Relaxed point defects in KWO3 (P63/mmc)

Each is one defect in a periodic cell, named by the atoms that it adds and removes. Nearby atoms may have rearranged, and its site needn't be the most stable one. Unless it was free, the lattice is the bulk crystal's, which may come from another functional.

One O vacancy (K18O53W18), relaxed in r2SCAN:
89
Lattice="-8.5495 -4.936 0 8.5495 -4.936 0 0 0 13.826" pbc="T T T"
W -2.849 -4.944 0.008
W 2.85 -4.923 0.006
W -0.001 -0.008 0.008
O -2.834 -6.596 1.083
O 2.85 -6.546 1.148
O -1.42 -4.116 1.093
O 1.418 -4.091 1.082
O 4.281 -4.091 1.082
O 7.119 -4.116 1.093
O -0.016 -1.66 1.083
O -7.102 -4.17 1.179
O -4.297 -4.17 1.179
K 2.85 -1.672 1.414
K 0.009 -6.582 1.46
K 5.69 -6.582 1.46
W -2.848 -8.222 2.068
W 2.85 -8.215 2.107
W -0.002 -3.286 2.068
O -4.1 -7.47 3.456
O -1.591 -7.509 3.456
O 1.569 -7.48 3.456
O 4.13 -7.48 3.456
K -2.773 -4.941 3.456
K 2.85 -4.905 3.456
K 8.473 -4.941 3.456
O 0.024 -4.727 3.456
O 5.676 -4.727 3.456
O -1.258 -2.573 3.456
O 1.25 -2.534 3.456
W -2.848 -8.222 4.845
W 2.85 -8.215 4.806
W -0.002 -3.286 4.845
K 0.009 -6.582 5.453
K 5.69 -6.582 5.453
K 2.85 -1.672 5.499
O -7.102 -4.17 5.734
O -4.297 -4.17 5.734
O -2.834 -6.596 5.83
O 2.85 -6.546 5.765
O -1.42 -4.116 5.82
O 1.418 -4.091 5.831
O 4.281 -4.091 5.831
O 7.119 -4.116 5.82
O -0.016 -1.66 5.83
W -2.849 -4.944 6.905
W 2.85 -4.923 6.907
W -0.001 -0.008 6.905
O 0.021 -8.212 7.975
O -7.116 -5.758 7.988
O -4.283 -5.758 7.988
O -1.418 -5.754 8.003
O 1.422 -5.76 7.989
O 4.278 -5.76 7.989
O 7.118 -5.754 8.003
O -2.871 -3.276 7.975
O 2.85 -3.283 8.007
K -2.846 -8.226 8.385
K 2.85 -8.222 8.37
K -0.003 -3.29 8.385
W -5.7 -6.574 8.985
W 0.004 -6.58 8.978
W 5.696 -6.58 8.978
K -0.003 -9.868 10.369
O -4.445 -7.296 10.369
O -1.245 -7.31 10.369
O 1.255 -7.303 10.369
O 4.445 -7.303 10.369
O -5.7 -5.127 10.369
O 0.006 -5.137 10.369
O 5.694 -5.137 10.369
K -2.846 -4.932 10.369
K 2.85 -4.934 10.369
O -1.605 -2.374 10.369
O 1.595 -2.36 10.369
W -5.7 -6.574 11.754
W 0.004 -6.58 11.761
W 5.696 -6.58 11.761
K -2.846 -8.226 12.354
K 2.85 -8.222 12.369
K -0.003 -3.29 12.354
O -1.418 -5.754 12.736
O 7.118 -5.754 12.736
O 2.85 -3.283 12.732
O 0.021 -8.212 12.764
O -7.116 -5.758 12.751
O -4.283 -5.758 12.751
O 1.422 -5.76 12.75
O 4.278 -5.76 12.75
O -2.871 -3.276 12.764
